Relaxed structures from a DFT study of interstitial Ir in GaAs (F-43m)

They can include metastable forms and reference structures, such as a clean host or a free molecule. Learned potentials proposed many of the starting structures, and made any amorphous part.

A periodic cell (As108Ga108Ir, net moment 1 μB), relaxed in HSE06:
217
Lattice="0 0 -17.0037 17.0042 0 0 0 -17.0043 0" pbc="T T T"
As 1.416 -15.59 -15.589
As 7.081 -15.585 -15.592
As 12.752 -15.587 -15.593
As 4.245 -12.767 -15.604
As 9.919 -12.756 -15.594
As 15.586 -12.753 -15.588
As 1.405 -9.913 -15.599
As 7.097 -9.924 -15.606
As 12.752 -9.923 -15.592
As 4.265 -7.085 -15.595
As 9.919 -7.084 -15.604
As 15.558 -7.085 -15.618
As 1.428 -4.255 -15.582
As 7.09 -4.246 -15.591
As 12.728 -4.243 -15.613
As 4.252 -1.413 -15.59
As 9.914 -1.412 -15.594
As 15.586 -1.416 -15.598
Ga 8.502 -16.997 -14.175
Ga 5.661 -14.176 -14.172
Ga 11.337 -14.169 -14.177
Ga 16.999 -14.178 -14.175
Ga 2.802 -11.365 -14.207
Ga 8.502 -11.342 -14.178
Ga 14.173 -11.333 -14.17
Ga 5.704 -8.494 -14.196
Ga 11.324 -8.508 -14.187
Ga 16.971 -8.496 -14.202
Ga 8.518 -5.663 -14.184
Ga 14.125 -5.68 -14.211
Ga 2.912 -5.62 -14.169
Ga -0.001 -2.832 -14.18
Ga 5.687 -2.813 -14.177
Ga 11.328 -2.829 -14.177
Ga 2.832 -0.002 -14.171
Ga 14.168 -0.003 -14.179
As 1.321 -6.961 -12.863
As 4.25 -15.593 -12.75
As 9.917 -15.58 -12.76
As 15.583 -15.596 -12.759
As 1.41 -12.764 -12.753
As 7.09 -12.764 -12.761
As 12.753 -12.756 -12.759
As 4.302 -9.992 -12.836
As 9.916 -9.925 -12.763
As 7.11 -7.079 -12.764
As 12.729 -7.087 -12.77
As 9.918 -4.243 -12.754
As 15.487 -4.205 -12.814
As 1.416 -1.421 -12.754
As 7.095 -1.404 -12.751
As 12.732 -1.398 -12.763
As 15.589 -9.915 -12.746
As 4.292 -4.22 -12.732
Ga 3.114 -8.462 -11.447
Ga 14.137 -8.509 -11.354
Ga 16.943 -5.515 -11.406
Ga 11.323 -16.996 -11.339
Ga 2.833 -14.177 -11.335
Ga 8.502 -14.178 -11.337
Ga 14.146 -14.2 -11.345
Ga 5.697 -11.351 -11.328
Ga 16.957 -11.391 -11.336
Ga 11.327 -11.347 -11.346
Ga 8.518 -8.5 -11.34
Ga 11.333 -5.663 -11.338
Ga 5.772 -5.595 -11.343
Ga 2.858 -2.807 -11.327
Ga 8.517 -2.814 -11.329
Ga 14.136 -2.802 -11.335
Ga 0 -0.002 -11.338
Ga 5.668 -0.004 -11.326
Ir 0.95 -7.945 -10.594
As 4.441 -7.091 -9.963
As 1.38 -4.205 -9.957
As 1.418 -15.591 -9.918
As 7.09 -15.593 -9.918
As 12.742 -15.601 -9.917
As 4.27 -12.767 -9.923
As 9.921 -12.765 -9.923
As 15.55 -12.799 -9.919
As 7.112 -9.928 -9.92
As 12.733 -9.926 -9.927
As 9.923 -7.081 -9.919
As 15.533 -7.074 -9.943
As 7.118 -4.196 -9.886
As 12.744 -4.239 -9.918
As 4.272 -1.421 -9.896
As 9.925 -1.404 -9.914
As 15.589 -1.418 -9.919
As 1.296 -10.119 -9.737
Ga 2.338 -6.27 -9.059
Ga 0.002 -14.179 -8.5
Ga 5.68 -14.183 -8.494
Ga 11.32 -14.192 -8.501
Ga 14.123 -11.378 -8.524
Ga 8.518 -11.348 -8.5
Ga 5.748 -8.508 -8.466
Ga 11.335 -8.5 -8.502
Ga 8.509 -5.663 -8.498
Ga 14.174 -5.619 -8.479
Ga 0.011 -2.808 -8.476
Ga 11.33 -2.827 -8.494
Ga 2.837 -0.006 -8.501
Ga 8.484 -0.019 -8.495
Ga 14.173 -0.002 -8.502
Ga 2.923 -11.377 -8.429
Ga 5.598 -2.903 -8.422
Ga 16.881 -8.493 -8.317
As 4.087 -4.415 -7.253
As 4.256 -15.593 -7.081
As 9.903 -15.601 -7.083
As 15.592 -15.594 -7.081
As 1.427 -12.772 -7.072
As 7.09 -12.753 -7.083
As 12.728 -12.775 -7.081
As 4.285 -9.894 -7.061
As 9.919 -9.915 -7.083
As 7.1 -7.055 -7.053
As 12.76 -7.079 -7.092
As 9.92 -4.244 -7.078
As 15.601 -4.229 -7.066
As 1.442 -1.42 -7.064
As 7.064 -1.435 -7.087
As 12.754 -1.413 -7.083
As 15.495 -9.989 -7.045
As 1.364 -7.112 -6.99
Ga 2.84 -14.189 -5.654
Ga 8.501 -14.174 -5.665
Ga 14.17 -14.178 -5.671
Ga 0.007 -11.35 -5.663
Ga 5.686 -11.336 -5.652
Ga 11.328 -11.338 -5.667
Ga 8.508 -8.491 -5.662
Ga 11.341 -5.66 -5.67
Ga 5.596 -5.588 -5.741
Ga 2.916 -2.905 -5.741
Ga 8.49 -2.83 -5.664
Ga 14.169 -2.82 -5.657
Ga 0.012 -0.007 -5.666
Ga 5.673 -0.011 -5.663
Ga 11.332 0 -5.667
Ga 2.854 -8.501 -5.631
Ga 14.143 -8.497 -5.645
Ga 0.006 -5.619 -5.616
As 7.083 -15.588 -4.251
As 12.751 -15.588 -4.252
As 4.253 -12.753 -4.25
As 15.586 -12.762 -4.252
As 4.27 -7.06 -4.256
As 9.925 -7.079 -4.253
As 7.063 -4.254 -4.272
As 4.247 -1.436 -4.272
As 9.916 -1.416 -4.253
As 1.419 -15.596 -4.242
As 9.915 -12.754 -4.25
As 1.416 -9.925 -4.246
As 7.094 -9.911 -4.243
As 12.735 -9.922 -4.24
As 15.587 -7.082 -4.249
As 1.445 -4.214 -4.242
As 12.757 -4.248 -4.249
As 15.592 -1.411 -4.245
Ga 8.487 -5.659 -2.858
Ga 14.169 -17.002 -2.835
Ga 0 -14.176 -2.834
Ga 5.669 -14.173 -2.835
Ga 11.335 -14.171 -2.836
Ga 2.834 -11.342 -2.831
Ga 8.502 -11.337 -2.831
Ga 14.168 -11.341 -2.839
Ga -0.001 -8.501 -2.832
Ga 5.666 -8.49 -2.84
Ga 11.324 -8.499 -2.832
Ga 2.835 -5.666 -2.838
Ga 14.172 -5.667 -2.831
Ga 0.011 -2.825 -2.829
Ga 5.67 -2.83 -2.846
Ga 11.333 -2.832 -2.839
Ga 2.841 -0.022 -2.848
Ga 8.502 0 -2.836
As 4.249 -15.598 -1.431
As 9.917 -15.587 -1.42
As 15.585 -15.586 -1.417
As 1.414 -12.758 -1.419
As 7.082 -12.754 -1.419
As 12.752 -12.755 -1.421
As 4.25 -9.913 -1.423
As 9.919 -9.922 -1.418
As 15.581 -9.922 -1.425
As 1.417 -7.082 -1.419
As 7.089 -7.08 -1.426
As 12.742 -7.082 -1.429
As 4.253 -4.247 -1.421
As 9.904 -4.247 -1.435
As 15.594 -4.248 -1.419
As 1.42 -1.411 -1.412
As 7.082 -1.415 -1.422
As 12.751 -1.416 -1.422
Ga 0 -17.001 -0.004
Ga 2.832 -14.186 -0.015
Ga 8.499 -14.171 -0.004
Ga 14.169 -14.169 -0.002
Ga 5.662 -11.336 -0.008
Ga 11.336 -11.339 -0.004
Ga 16.998 -11.339 -0.009
Ga 2.834 -8.499 -0.005
Ga 8.504 -8.499 -0.015
Ga 14.151 -8.507 -0.022
Ga 0.003 -5.668 0
Ga 5.676 -5.66 -0.011
Ga 11.321 -5.663 -0.024
Ga 2.836 -2.833 -0.003
Ga 8.5 -2.829 -0.009
Ga 14.169 -2.834 -0.01
Ga 5.667 0.001 -0.006
Ga 11.335 0.001 -0.005

A periodic cell (As108Ga108Ir, charge -1), relaxed in HSE06:
217
Lattice="0 0 -17.0037 17.0042 0 0 0 -17.0043 0" pbc="T T T"
Ga 14.171 -14.171 -17
Ga 2.833 -8.505 -16.999
Ga 0.004 -5.673 -16.989
Ga 14.173 -2.84 -17
Ga 5.667 -0.003 -17.001
Ga 11.338 -0.003 -17.002
Ga 17.002 -0.007 -17.002
As 1.416 -15.596 -15.592
As 7.083 -15.589 -15.587
As 12.755 -15.593 -15.587
As 4.246 -12.761 -15.592
As 9.92 -12.761 -15.59
As 15.581 -12.754 -15.584
As 1.407 -9.929 -15.601
As 7.096 -9.927 -15.6
As 12.75 -9.929 -15.59
As 4.273 -7.087 -15.599
As 9.914 -7.087 -15.598
As 15.55 -7.096 -15.622
As 1.443 -4.257 -15.584
As 7.088 -4.25 -15.584
As 12.75 -4.254 -15.588
As 4.251 -1.419 -15.586
As 9.918 -1.418 -15.586
As 15.594 -1.43 -15.582
Ga 8.506 -17.001 -14.17
Ga 5.664 -14.174 -14.17
Ga 11.34 -14.174 -14.171
Ga 17.001 -14.181 -14.178
Ga 2.812 -11.35 -14.181
Ga 8.503 -11.345 -14.173
Ga 14.184 -11.321 -14.15
Ga 5.691 -8.503 -14.186
Ga 11.325 -8.509 -14.185
Ga 16.985 -8.494 -14.206
Ga 8.51 -5.668 -14.171
Ga 14.164 -5.684 -14.174
Ga 2.922 -5.631 -14.162
Ga 0.004 -2.863 -14.163
Ga 5.679 -2.825 -14.164
Ga 11.337 -2.836 -14.17
Ga 2.832 -0.004 -14.168
Ga 14.173 -0.01 -14.171
As 1.329 -6.948 -12.951
As 9.921 -15.588 -12.755
As 15.582 -15.595 -12.755
As 1.406 -12.77 -12.761
As 7.091 -12.766 -12.755
As 12.751 -12.759 -12.758
As 4.291 -9.96 -12.8
As 9.917 -9.928 -12.758
As 7.098 -7.086 -12.757
As 12.729 -7.094 -12.769
As 1.414 -1.422 -12.755
As 12.744 -1.412 -12.753
As 4.249 -15.59 -12.749
As 15.603 -9.908 -12.737
As 9.923 -4.25 -12.75
As 15.559 -4.253 -12.749
As 4.289 -4.227 -12.715
As 7.094 -1.409 -12.75
Ga 2.985 -8.537 -11.38
Ga 2.831 -14.168 -11.334
Ga 8.502 -14.182 -11.336
Ga 14.146 -14.195 -11.336
Ga 5.681 -11.351 -11.334
Ga 11.324 -11.357 -11.338
Ga 16.986 -11.377 -11.322
Ga 8.509 -8.507 -11.336
Ga 14.131 -8.516 -11.342
Ga 5.718 -5.657 -11.315
Ga 11.341 -5.671 -11.332
Ga 16.968 -5.615 -11.297
Ga 2.833 -2.818 -11.32
Ga 8.513 -2.826 -11.333
Ga 14.156 -2.834 -11.338
Ga 5.67 0.001 -11.332
Ga 11.328 -0.004 -11.336
Ga 17.002 -0.004 -11.335
Ir 0.78 -7.942 -10.813
As 1.416 -15.588 -9.917
As 7.088 -15.593 -9.915
As 12.738 -15.603 -9.914
As 4.262 -12.76 -9.914
As 9.911 -12.768 -9.917
As 15.552 -12.791 -9.924
As 7.095 -9.925 -9.917
As 12.728 -9.942 -9.923
As 4.332 -7.091 -9.924
As 9.921 -7.086 -9.916
As 15.45 -7.08 -9.908
As 1.408 -4.211 -9.907
As 7.112 -4.231 -9.904
As 12.746 -4.244 -9.908
As 4.259 -1.409 -9.909
As 9.918 -1.412 -9.913
As 15.582 -1.418 -9.918
As 1.371 -10.094 -9.83
Ga 2.792 -5.736 -8.569
Ga 2.838 -16.997 -8.495
Ga 0.002 -14.164 -8.501
Ga 5.675 -14.176 -8.502
Ga 11.332 -14.178 -8.498
Ga 2.901 -11.332 -8.452
Ga 8.507 -11.341 -8.499
Ga 14.163 -11.346 -8.511
Ga 5.714 -8.486 -8.487
Ga 11.34 -8.504 -8.499
Ga 16.988 -8.48 -8.466
Ga 8.517 -5.663 -8.491
Ga 14.163 -5.63 -8.453
Ga 0.012 -2.806 -8.486
Ga 5.658 -2.846 -8.489
Ga 11.332 -2.829 -8.498
Ga 8.497 -0.006 -8.497
Ga 14.173 0 -8.499
As 4.256 -15.584 -7.078
As 9.914 -15.593 -7.08
As 15.591 -15.587 -7.082
As 1.433 -12.759 -7.079
As 7.086 -12.753 -7.081
As 12.748 -12.759 -7.083
As 4.283 -9.887 -7.059
As 9.92 -9.92 -7.081
As 15.568 -9.919 -7.093
As 7.11 -7.075 -7.062
As 12.744 -7.082 -7.07
As 4.221 -4.287 -7.119
As 9.925 -4.244 -7.073
As 15.608 -4.232 -7.062
As 1.425 -1.401 -7.066
As 7.08 -1.422 -7.081
As 12.755 -1.416 -7.081
As 1.408 -7.08 -7.05
Ga 0 -16.999 -5.656
Ga 2.828 -14.178 -5.66
Ga 8.501 -14.172 -5.665
Ga 14.171 -14.172 -5.668
Ga 5.675 -11.335 -5.657
Ga 11.336 -11.34 -5.666
Ga 17.002 -11.334 -5.688
Ga 8.511 -8.504 -5.656
Ga 14.164 -8.51 -5.668
Ga 5.658 -5.659 -5.677
Ga 11.333 -5.67 -5.657
Ga 2.845 -2.85 -5.68
Ga 8.5 -2.833 -5.663
Ga 14.172 -2.829 -5.658
Ga 5.669 -0.003 -5.665
Ga 11.337 -0.002 -5.665
Ga 2.832 -8.489 -5.649
Ga 0.013 -5.66 -5.64
As 15.59 -12.753 -4.257
As 1.413 -9.924 -4.253
As 7.081 -4.25 -4.253
As 4.252 -1.424 -4.256
As 1.418 -15.591 -4.24
As 7.084 -15.589 -4.248
As 12.754 -15.589 -4.249
As 4.251 -12.755 -4.25
As 9.918 -12.757 -4.248
As 7.092 -9.921 -4.242
As 12.747 -9.923 -4.246
As 4.259 -7.078 -4.241
As 9.918 -7.085 -4.243
As 15.584 -7.088 -4.249
As 12.755 -4.251 -4.245
As 1.425 -4.238 -4.234
As 9.92 -1.417 -4.247
As 15.587 -1.413 -4.241
Ga 5.666 -14.172 -2.833
Ga 11.337 -14.173 -2.832
Ga 17.001 -14.172 -2.835
Ga 2.831 -11.338 -2.835
Ga 8.504 -11.341 -2.829
Ga 14.171 -11.342 -2.838
Ga -0.001 -8.506 -2.833
Ga 5.67 -8.502 -2.831
Ga 11.33 -8.506 -2.837
Ga 2.839 -5.665 -2.824
Ga 8.5 -5.667 -2.837
Ga 14.175 -5.67 -2.83
Ga 0.001 -2.83 -2.825
Ga 5.669 -2.834 -2.834
Ga 11.338 -2.835 -2.831
Ga 2.835 -0.008 -2.837
Ga 8.503 -0.001 -2.831
Ga 14.17 0.001 -2.827
As 4.251 -15.594 -1.421
As 9.92 -15.59 -1.415
As 15.587 -15.588 -1.413
As 1.415 -12.76 -1.422
As 7.084 -12.757 -1.416
As 12.754 -12.758 -1.418
As 4.25 -9.919 -1.418
As 9.922 -9.926 -1.418
As 15.581 -9.925 -1.421
As 1.417 -7.087 -1.414
As 7.092 -7.086 -1.423
As 12.738 -7.084 -1.431
As 15.594 -4.254 -1.411
As 4.257 -4.246 -1.412
As 9.915 -4.249 -1.418
As 1.419 -1.413 -1.417
As 7.085 -1.417 -1.416
As 12.755 -1.42 -1.413
Ga 2.831 -14.179 -0.006
Ga 8.501 -14.174 0.001
Ga 5.664 -11.34 -0.002
Ga 11.338 -11.343 0.001
Ga 17.001 -11.347 -0.006
Ga 8.506 -8.506 -0.01
Ga 14.144 -8.507 -0.022
Ga 5.681 -5.67 -0.007
Ga 11.334 -5.668 -0.004
Ga 2.828 -2.833 -0.003
Ga 8.501 -2.834 0.002
